Relaxed structures: Cmcm Gd3NbO7(010) on Fm-3m PbTe(100)

2 cells of Gd3NbO7(010) on 5 of PbTe(100), with [101] along [01-3]; the film is strained by −2.1% and −3.1% in the plane and +1.8% along its normal. The learned potential PET-MAD placed the film on the substrate, for up to three pairs of terminations. DFT then relaxed up to 6 Å on each side of the interface, with the rest of the substrate held and the rest of the film rigid, and the same atoms of each slab alone.

The interface (48 Gd, 16 Nb, 112 O, 35 Pb and 35 Te atoms), relaxed in r2SCAN+rVV10:
246
Lattice="4.6017 9.2034 0 -9.2034 4.6017 0 0 0 60.48" pbc="T T F"
Te -2.306 2.303 7.907
Te -6.907 6.905 7.907
Te -2.306 6.905 7.907
Te 2.296 6.905 7.907
Te -2.306 11.506 7.907
Pb -0.006 0.011 8.057
Pb -4.607 4.613 8.057
Pb -0.006 4.613 8.057
Pb -4.607 9.214 8.057
Pb -0.006 9.214 8.057
Pb -2.298 2.302 11.029
Pb -6.9 6.903 11.029
Pb -2.298 6.903 11.029
Pb 2.304 6.903 11.029
Pb -2.298 11.505 11.029
Te -4.602 4.597 11.128
Te 0 4.597 11.128
Te -4.602 9.199 11.128
Te 0 9.199 11.128
Te -4.602 13.801 11.128
Pb 0 0 14.421
Te -2.301 2.301 14.421
Pb -4.602 4.602 14.421
Pb 0 4.602 14.421
Te -6.902 6.902 14.421
Te -2.301 6.902 14.421
Te 2.301 6.902 14.421
Pb -4.602 9.203 14.421
Pb 0 9.203 14.421
Te -2.301 11.504 14.421
Te 0 0 17.675
Pb -2.301 2.301 17.675
Te -4.602 4.602 17.675
Te 0 4.602 17.675
Pb -6.902 6.902 17.675
Pb -2.301 6.902 17.675
Pb 2.301 6.902 17.675
Te -4.602 9.203 17.675
Te 0 9.203 17.675
Pb -2.301 11.504 17.675
Pb 0 0 20.929
Te -2.301 2.301 20.929
Pb -4.602 4.602 20.929
Pb 0 4.602 20.929
Te -6.902 6.902 20.929
Te -2.301 6.902 20.929
Te 2.301 6.902 20.929
Pb -4.602 9.203 20.929
Pb 0 9.203 20.929
Te -2.301 11.504 20.929
Te -4.623 4.598 24.068
Te 0.018 4.603 24.067
Pb -6.904 6.901 24.124
Te 0.005 0.022 24.239
Pb 2.297 6.88 24.243
Te -4.609 9.179 24.239
Te -0.001 9.203 24.168
Pb -2.3 11.525 24.242
Pb -2.291 2.365 24.33
Pb -2.313 6.837 24.33
Pb -0.001 9.202 27.167
Pb -4.556 9.209 27.329
Pb 4.551 9.194 27.329
Te 2.354 6.998 27.431
Te -2.36 11.405 27.43
Pb -4.527 4.495 27.455
Pb -0.08 4.704 27.451
Te -2.298 2.24 27.553
Te -2.307 6.962 27.554
Te -6.906 6.901 27.956
O -5.027 3.822 29.471
O 0.415 5.375 29.47
Gd 0.548 7.232 30.607
Gd -0.565 11.167 30.608
Gd 1.667 4.079 30.671
Gd -6.283 5.117 30.671
O -0.008 9.2 31.441
O -8.175 4.278 31.696
O -6.91 6.899 31.736
O 2.497 7.815 31.698
O -5.645 9.519 31.697
O -2.512 10.584 31.7
O -3.366 2.562 31.844
O -0.244 3.578 31.827
O -4.374 5.619 31.827
O -1.252 6.635 31.844
O -5.763 3.483 32.229
O 1.146 5.714 32.229
Nb -3.994 4.04 32.941
Nb -0.624 5.157 32.941
Nb 2.934 6.296 32.877
Nb -2.95 12.105 32.877
Gd -1.678 8.784 33.008
Gd 1.663 9.616 33.008
Gd 0.621 1.829 33.158
Gd -5.239 7.369 33.157
O -2.309 4.598 33.741
O -4.61 11.501 33.714
O -1.215 1.126 34.254
O -7.696 4.287 34.321
O 2.195 7.603 34.311
O -3.403 8.071 34.253
O -6.126 9.514 34.321
O -2.212 10.8 34.312
O -3.903 2.726 34.419
O 0.091 3.845 34.367
O -4.709 5.352 34.367
O -0.715 6.472 34.419
O -0.008 9.201 34.376
O -6.911 6.9 34.505
Gd -1.798 3.004 35.483
Gd -2.821 6.193 35.483
Gd 4.053 8.485 35.473
Gd -4.069 9.916 35.472
Gd 1.742 3.937 35.904
Gd -6.36 5.261 35.904
Gd 0.552 7.575 35.879
Gd -0.568 10.826 35.878
O -2.309 4.597 36.921
O -4.61 11.5 36.921
O -5.761 3.449 36.993
O 1.142 5.75 36.993
O -3.088 2.008 37.055
O -0.118 3.027 37.071
O -8.436 4.889 37.058
O -4.498 6.17 37.072
O -1.534 7.19 37.058
O 2.405 8.471 37.072
O -5.389 8.91 37.055
O -2.419 9.93 37.071
O -6.909 6.897 37.614
O -0.006 9.198 37.614
Nb 0.569 1.724 38.378
Gd -4.035 4.024 38.379
Gd -0.584 5.174 38.378
Gd 2.867 6.325 38.379
Nb -5.182 7.477 38.377
Nb -1.732 8.627 38.378
Nb 1.721 9.778 38.377
Gd -2.885 12.076 38.378
O -1.157 1.144 39.145
O -3.457 8.046 39.145
O -3.57 1.878 39.684
O 0.36 3.159 39.7
O -7.948 5.024 39.685
O -4.984 6.041 39.701
O -1.045 7.325 39.685
O 1.918 8.342 39.701
O -5.871 8.781 39.684
O -1.941 10.062 39.7
O -5.762 3.447 39.836
O -2.309 4.599 39.764
O 1.14 5.748 39.836
O -4.61 11.501 39.764
Gd -1.697 2.745 40.867
Gd -2.919 6.452 40.866
Gd 3.984 8.753 40.866
Gd -3.998 9.647 40.867
Gd 1.68 4.151 41.257
Gd -6.297 5.048 41.257
Gd 0.606 7.349 41.257
Gd -0.62 11.054 41.257
O -1.159 1.146 42.289
O -3.46 8.049 42.289
O -3.348 2.719 42.44
O -0.383 3.738 42.425
O -8.171 4.178 42.439
O -4.239 5.459 42.423
O -1.269 6.479 42.439
O -6.911 6.9 42.361
O 2.664 7.76 42.423
O -0.008 9.201 42.361
O -5.648 9.621 42.44
O -2.684 10.641 42.425
O -5.758 3.446 42.981
O 1.144 5.747 42.981
Gd 0.566 1.723 43.745
Nb -4.031 4.026 43.745
Nb -0.581 5.176 43.746
Nb 2.871 6.326 43.745
Gd -5.186 7.475 43.747
Gd -1.735 8.625 43.745
Gd 1.717 9.776 43.747
Nb -2.882 12.078 43.746
O -2.307 4.595 44.512
O -4.608 11.498 44.512
O -1.159 1.147 45.131
O -3.834 2.59 45.069
O 0.105 3.874 45.053
O -7.693 4.31 45.068
O -4.721 5.33 45.051
O -0.79 6.611 45.068
O 2.182 7.63 45.051
O -3.46 8.05 45.131
O -6.135 9.493 45.069
O -2.195 10.776 45.053
O -6.913 6.899 45.204
O -0.01 9.2 45.204
Gd -1.761 2.955 46.232
Gd -2.853 6.242 46.229
Gd 4.049 8.543 46.229
Gd -4.061 9.858 46.232
Gd 1.755 3.895 46.604
Gd -6.37 5.305 46.602
Gd 0.532 7.605 46.602
Gd -0.546 10.797 46.604
O -2.309 4.599 47.644
O -4.61 11.502 47.644
O -3.111 1.995 47.718
O -0.108 3.004 47.72
O -8.412 4.906 47.713
O -4.508 6.201 47.716
O -1.509 7.207 47.713
O 2.394 8.502 47.716
O -5.412 8.898 47.718
O -2.408 9.907 47.72
O -5.76 3.449 47.868
O 1.143 5.75 47.868
O -6.908 6.899 48.268
O -0.005 9.2 48.268
Gd -3.937 4.056 48.993
Gd -0.677 5.13 48.992
Gd 2.966 6.357 48.993
Gd -2.978 12.033 48.992
Nb 0.647 1.742 49.137
Nb -5.256 7.452 49.139
Nb -1.654 8.645 49.137
Nb 1.647 9.752 49.139
O -1.155 1.144 49.74
O -3.456 8.046 49.74
O -3.549 2.003 50.292
O 0.245 3.266 50.288
O -7.963 4.891 50.287
O -4.861 5.925 50.289
O -1.061 7.192 50.287
O 2.041 8.226 50.289
O -5.85 8.906 50.292
O -2.055 10.168 50.288
O -2.306 4.594 50.53
O -4.607 11.497 50.53
Gd -1.658 2.656 51.336
Gd -2.955 6.533 51.333
Gd 3.948 8.834 51.333
Gd -3.959 9.558 51.336
O -1.159 1.141 52.651
O -3.46 8.044 52.651

The strained slab of Cmcm Gd3NbO7(010) alone (48 Gd, 16 Nb and 112 O atoms), relaxed in r2SCAN+rVV10:
176
Lattice="4.6017 9.2034 0 -9.2034 4.6017 0 0 0 38.4" pbc="T T F"
O -5.766 3.442 7.448
O 1.138 5.743 7.45
Gd 1.639 4.223 8.799
Gd -6.265 4.962 8.798
Gd 0.639 7.263 8.8
Gd -0.664 11.126 8.798
O -6.915 6.893 9.679
O -0.012 9.195 9.678
O -3.376 2.603 9.901
O -0.279 3.63 9.912
O -8.155 4.285 9.903
O -4.346 5.554 9.907
O -1.251 6.585 9.904
O 2.555 7.855 9.911
O -5.676 9.503 9.902
O -2.58 10.534 9.91
O -5.766 3.443 10.418
O 1.138 5.742 10.418
Nb -3.98 4.039 11.066
Nb -0.647 5.147 11.069
Nb 2.922 6.337 11.068
Nb -2.948 12.051 11.068
Gd 0.661 1.733 11.201
Gd -5.291 7.449 11.206
Gd -1.64 8.637 11.201
Gd 1.611 9.752 11.204
O -2.315 4.593 11.91
O -4.615 11.495 11.91
O -1.164 1.141 12.369
O -3.463 8.044 12.369
O -3.817 2.591 12.484
O 0.093 3.92 12.497
O -7.714 4.294 12.486
O -4.723 5.273 12.492
O -0.811 6.595 12.486
O 2.18 7.567 12.496
O -6.116 9.49 12.485
O -2.207 10.822 12.495
O -6.919 6.893 12.564
O -0.015 9.194 12.563
Gd -1.772 2.999 13.62
Gd -2.855 6.186 13.621
Gd 4.047 8.487 13.621
Gd -4.073 9.902 13.621
Gd 1.749 3.927 14.029
Gd -6.377 5.259 14.028
Gd 0.525 7.56 14.029
Gd -0.551 10.829 14.028
O -5.765 3.443 15.134
O -2.314 4.592 15.062
O 1.137 5.744 15.134
O -4.615 11.494 15.062
O -3.093 2.002 15.196
O -0.123 3.022 15.212
O -8.441 4.883 15.198
O -4.503 6.164 15.213
O -1.538 7.184 15.198
O 2.4 8.465 15.213
O -5.394 8.905 15.196
O -2.424 9.924 15.212
O -6.914 6.892 15.755
O -0.011 9.193 15.755
Nb 0.565 1.719 16.519
Gd -4.04 4.018 16.52
Gd -0.589 5.168 16.518
Gd 2.862 6.319 16.52
Nb -5.187 7.471 16.518
Nb -1.736 8.621 16.519
Nb 1.716 9.772 16.518
Gd -2.89 12.071 16.518
O -1.161 1.138 17.285
O -3.462 8.041 17.285
O -3.575 1.873 17.824
O 0.355 3.154 17.841
O -7.952 5.019 17.826
O -4.989 6.036 17.842
O -1.05 7.319 17.826
O 1.913 8.336 17.842
O -5.876 8.775 17.824
O -1.945 10.056 17.841
O -2.314 4.593 17.904
O -4.615 11.495 17.904
O -5.767 3.442 17.977
O 1.135 5.742 17.977
Gd -1.702 2.739 19.008
Gd -2.924 6.446 19.007
Gd 3.979 8.747 19.007
Gd -4.003 9.642 19.008
Gd 1.675 4.146 19.398
Gd -6.302 5.042 19.397
Gd 0.601 7.343 19.397
Gd -0.625 11.048 19.398
O -1.164 1.14 20.429
O -3.464 8.043 20.429
O -6.916 6.894 20.501
O -0.013 9.195 20.501
O -3.352 2.713 20.58
O -0.388 3.733 20.566
O -8.176 4.172 20.579
O -4.244 5.453 20.563
O -1.273 6.473 20.579
O 2.659 7.754 20.563
O -5.653 9.616 20.58
O -2.689 10.635 20.566
O -5.763 3.441 21.122
O 1.139 5.741 21.122
Gd 0.561 1.717 21.886
Nb -4.036 4.02 21.886
Nb -0.586 5.17 21.886
Nb 2.866 6.321 21.886
Gd -5.191 7.47 21.887
Gd -1.74 8.619 21.886
Gd 1.712 9.771 21.887
Nb -2.887 12.073 21.886
O -2.312 4.589 22.653
O -4.613 11.492 22.653
O -3.839 2.584 23.209
O 0.101 3.868 23.193
O -7.698 4.304 23.208
O -4.725 5.324 23.192
O -0.795 6.605 23.208
O 2.177 7.625 23.192
O -6.14 9.487 23.209
O -2.2 10.771 23.193
O -1.164 1.142 23.272
O -6.918 6.893 23.344
O -3.465 8.044 23.272
O -0.015 9.194 23.344
Gd -1.765 2.95 24.372
Gd -2.858 6.236 24.37
Gd 4.045 8.537 24.37
Gd -4.066 9.852 24.372
Gd 1.75 3.889 24.744
Gd -6.375 5.299 24.743
Gd 0.528 7.6 24.743
Gd -0.55 10.791 24.744
O -2.314 4.593 25.785
O -4.615 11.496 25.785
O -3.116 1.99 25.859
O -0.112 2.999 25.86
O -8.416 4.901 25.854
O -4.513 6.195 25.856
O -1.514 7.201 25.854
O 2.39 8.496 25.856
O -5.417 8.892 25.859
O -2.413 9.901 25.86
O -5.764 3.443 26.009
O 1.138 5.744 26.009
O -6.912 6.893 26.409
O -0.01 9.194 26.409
Gd -3.942 4.051 27.133
Gd -0.682 5.124 27.132
Gd 2.961 6.352 27.133
Gd -2.983 12.027 27.132
Nb 0.642 1.737 27.278
Nb -5.261 7.446 27.279
Nb -1.659 8.639 27.278
Nb 1.642 9.747 27.279
O -1.16 1.138 27.881
O -3.461 8.041 27.881
O -3.554 1.997 28.432
O 0.24 3.26 28.428
O -7.968 4.886 28.428
O -4.866 5.92 28.43
O -1.066 7.186 28.428
O 2.036 8.22 28.43
O -5.854 8.9 28.432
O -2.06 10.163 28.428
O -2.311 4.589 28.671
O -4.612 11.491 28.671
Gd -1.663 2.65 29.476
Gd -2.96 6.527 29.473
Gd 3.943 8.828 29.473
Gd -3.964 9.553 29.476
O -1.164 1.135 30.791
O -3.465 8.038 30.791
